Relaxed structures: GaGeTe on MoSeS

In the stack, the two sheets are strained by up to about 3% to share a cell.

The stack (Ga18Ge18Mo13S13Se13Te18), relaxed in r2SCAN+rVV10:
93
Lattice="11.917 0 0 -5.9585 10.3204 0 0 0 28.9838" pbc="T T F"
Se 6.871 0.266 7.022
Se 3.669 1.056 7.025
Se 0.463 1.854 7.012
Se 9.166 2.652 7.016
Se 5.958 3.441 7.028
Se 2.752 4.235 7.026
Se -0.455 5.032 7.024
Se 8.251 5.822 7.027
Se 5.04 6.612 7.023
Se 1.83 7.41 7.024
Se -1.375 8.202 7.027
Se -4.581 8.991 7.017
Se 4.121 9.79 7.009
Mo 8.708 0.8 8.683
Mo 5.499 1.59 8.699
Mo 2.294 2.378 8.692
Mo -0.912 3.176 8.685
Mo 7.793 3.97 8.697
Mo 4.584 4.763 8.701
Mo 1.378 5.558 8.698
Mo -1.832 6.35 8.7
Mo 6.872 7.141 8.694
Mo 3.663 7.94 8.688
Mo 0.457 8.736 8.698
Mo -2.752 9.523 8.695
Mo 5.957 10.318 8.676
S 6.88 0.273 10.196
S 3.663 1.052 10.202
S 0.459 1.842 10.178
S 9.179 2.648 10.187
S 5.961 3.441 10.207
S 2.751 4.229 10.202
S -0.452 5.023 10.2
S 8.251 5.82 10.204
S 5.034 6.621 10.199
S 1.832 7.417 10.201
S -1.377 8.203 10.206
S -4.594 8.994 10.186
S 4.121 9.799 10.173
Te 0.307 2.471 13.787
Te 4.283 2.468 13.766
Te 8.244 2.46 13.779
Te -1.68 5.907 13.768
Te 2.297 5.902 13.767
Te 6.272 5.901 13.768
Te -3.653 9.35 13.775
Te 0.309 9.338 13.766
Te 4.286 9.336 13.79
Ga 0.315 0.169 15.071
Ga 4.287 0.174 15.07
Ga 8.248 0.166 15.071
Ga -1.682 3.613 15.07
Ga 2.303 3.614 15.072
Ga 6.262 3.611 15.073
Ga 4.284 7.041 15.072
Ga -3.663 7.051 15.069
Ga 0.311 7.051 15.067
Ge 0.311 0.17 17.486
Ge 4.284 0.171 17.486
Ge 8.254 0.169 17.486
Ge -1.678 3.611 17.485
Ge 2.297 3.611 17.487
Ge 6.268 3.612 17.487
Ge 0.311 7.05 17.484
Ge 4.282 7.048 17.487
Ge -3.663 7.051 17.485
Ge 2.297 1.317 18.306
Ge 6.269 1.318 18.307
Ge 10.241 1.317 18.305
Ge 0.31 4.756 18.306
Ge 4.282 4.756 18.31
Ge 8.254 4.757 18.307
Ge -1.676 8.198 18.306
Ge 2.296 8.197 18.306
Ge 6.268 8.197 18.307
Ga 2.294 1.317 20.727
Ga 6.271 1.318 20.728
Ga 10.241 1.32 20.726
Ga 0.309 4.756 20.726
Ga 4.282 4.755 20.729
Ga 8.255 4.756 20.727
Ga -1.676 8.194 20.728
Ga 2.293 8.197 20.726
Ga 6.271 8.197 20.726
Te 0.31 2.464 22.025
Te 4.282 2.462 22.025
Te 8.256 2.464 22.025
Te -1.676 5.902 22.024
Te 2.296 5.904 22.023
Te 6.269 5.904 22.023
Te -3.662 9.344 22.024
Te 0.309 9.344 22.024
Te 4.282 9.344 22.02
